Relaxed structures: Fm-3m LaS(100) on P63/mmc BN(0001)

3 cells of LaS(100) on 10 of BN(0001), with [011] along [1-100]; the film is strained by +4.5% and +0.5% in the plane and −0.8% along its normal. The learned potential PET-MAD placed the film on the substrate, for up to three pairs of terminations. DFT then relaxed up to 6 Å on each side of the interface, with the rest of the substrate held and the rest of the film rigid, and the same atoms of each slab alone.

The interface (60 B, 12 La, 60 N and 12 S atoms), relaxed in r2SCAN+rVV10:
144
Lattice="0 4.3341 0 -12.5114 0 0 0 0 43.2" pbc="T T F"
N -11.244 0.723 7.092
N -8.742 0.723 7.092
N -6.239 0.723 7.092
N -3.737 0.723 7.092
N -1.235 0.723 7.092
B -12.495 1.445 7.093
B -9.992 1.445 7.093
B -7.49 1.445 7.093
B -4.988 1.445 7.093
B -2.486 1.445 7.093
N -12.495 2.89 7.092
N -9.993 2.89 7.092
N -7.49 2.89 7.092
N -4.988 2.89 7.092
N -2.486 2.89 7.092
B -11.244 3.612 7.093
B -8.741 3.612 7.093
B -6.239 3.612 7.093
B -3.737 3.612 7.093
B -1.234 3.612 7.093
B -11.27 0.713 10.415
B -8.768 0.713 10.415
B -6.265 0.713 10.415
B -3.763 0.713 10.415
B -1.261 0.713 10.415
N -10.019 1.436 10.415
N -7.517 1.436 10.415
N -5.014 1.436 10.415
N -2.512 1.436 10.415
N -0.01 1.436 10.415
B -10.019 2.88 10.415
B -7.516 2.88 10.415
B -5.014 2.88 10.415
B -2.512 2.88 10.415
B -0.01 2.88 10.415
N -11.27 3.603 10.415
N -8.768 3.603 10.415
N -6.266 3.603 10.415
N -3.763 3.603 10.415
N -1.261 3.603 10.415
N -11.26 0.722 13.784
N -8.758 0.722 13.784
N -6.256 0.722 13.784
N -3.753 0.722 13.784
N -1.251 0.722 13.784
B -10.009 1.445 13.784
B -7.507 1.445 13.784
B -5.005 1.445 13.784
B -2.502 1.445 13.784
B 0 1.445 13.784
N -10.009 2.889 13.784
N -7.507 2.889 13.784
N -5.005 2.889 13.784
N -2.502 2.889 13.784
N 0 2.889 13.784
B -11.26 3.612 13.784
B -8.758 3.612 13.784
B -6.256 3.612 13.784
B -3.753 3.612 13.784
B -1.251 3.612 13.784
B -11.26 0.722 17.02
B -8.758 0.722 17.02
B -6.256 0.722 17.02
B -3.753 0.722 17.02
B -1.251 0.722 17.02
N -10.009 1.445 17.02
N -7.507 1.445 17.02
N -5.005 1.445 17.02
N -2.502 1.445 17.02
N 0 1.445 17.02
B -10.009 2.889 17.02
B -7.507 2.889 17.02
B -5.005 2.889 17.02
B -2.502 2.889 17.02
B 0 2.889 17.02
N -11.26 3.612 17.02
N -8.758 3.612 17.02
N -6.256 3.612 17.02
N -3.753 3.612 17.02
N -1.251 3.612 17.02
N -8.759 0.733 20.346
N -6.257 0.733 20.34
N -3.754 0.733 20.34
N -1.252 0.733 20.346
B -10.01 1.455 20.35
B -7.508 1.455 20.342
B -5.005 1.456 20.34
B -2.503 1.456 20.343
N -7.508 2.9 20.346
N -5.005 2.901 20.341
N -2.503 2.9 20.345
B -11.261 3.622 20.349
B -8.759 3.622 20.347
B -6.256 3.623 20.34
B -3.754 3.623 20.34
B -1.252 3.623 20.347
N -11.261 0.732 20.351
B -0.001 1.455 20.35
N -10.011 2.9 20.351
N -0.001 2.9 20.351
N -10.023 1.433 23.64
N -5.016 1.431 23.636
N -0.01 1.433 23.647
B -7.521 2.876 23.648
N -8.768 3.6 23.639
N -1.264 3.598 23.641
B -11.272 0.712 23.679
B -8.773 0.711 23.668
B -6.266 0.712 23.684
B -3.767 0.711 23.687
B -1.26 0.709 23.675
N -7.519 1.433 23.672
N -2.513 1.431 23.674
B -10.017 2.874 23.666
B -5.017 2.872 23.685
B -2.511 2.874 23.654
B -0.015 2.874 23.669
N -11.272 3.596 23.733
N -6.269 3.598 23.701
N -3.764 3.597 23.709
S -9.222 0.748 27.024
S -5.053 0.742 27.028
S -0.887 0.75 27.026
La -11.308 2.925 27.204
La -7.13 2.91 27.211
La -2.978 2.913 27.207
La -9.226 0.737 30.015
La -5.054 0.74 30.017
La -0.884 0.737 30.015
S -11.31 2.903 29.992
S -7.141 2.906 29.994
S -2.967 2.905 29.992
S -9.228 0.735 32.893
S -5.057 0.735 32.893
S -0.887 0.735 32.893
La -11.309 2.905 32.899
La -7.138 2.905 32.899
La -2.967 2.905 32.899
La -9.227 0.735 35.67
La -5.056 0.735 35.67
La -0.886 0.735 35.67
S -11.309 2.9 35.908
S -7.139 2.9 35.908
S -2.969 2.9 35.908

The strained slab of Fm-3m LaS(100) alone (12 La and 12 S atoms), relaxed in r2SCAN+rVV10:
24
Lattice="0 4.3341 0 -12.5114 0 0 0 0 22.4" pbc="T T F"
S -9.221 0.721 6.743
S -5.051 0.721 6.743
S -0.88 0.721 6.743
La -11.306 2.888 6.986
La -7.136 2.888 6.986
La -2.965 2.888 6.987
La -9.221 0.72 9.762
La -5.05 0.72 9.762
La -0.88 0.72 9.762
S -11.306 2.887 9.755
S -7.135 2.887 9.754
S -2.965 2.887 9.755
S -9.223 0.716 12.645
S -5.052 0.716 12.645
S -0.882 0.716 12.645
La -11.303 2.886 12.651
La -7.133 2.886 12.651
La -2.962 2.886 12.651
La -9.222 0.716 15.422
La -5.051 0.716 15.422
La -0.881 0.716 15.422
S -11.305 2.881 15.66
S -7.134 2.881 15.66
S -2.963 2.881 15.66
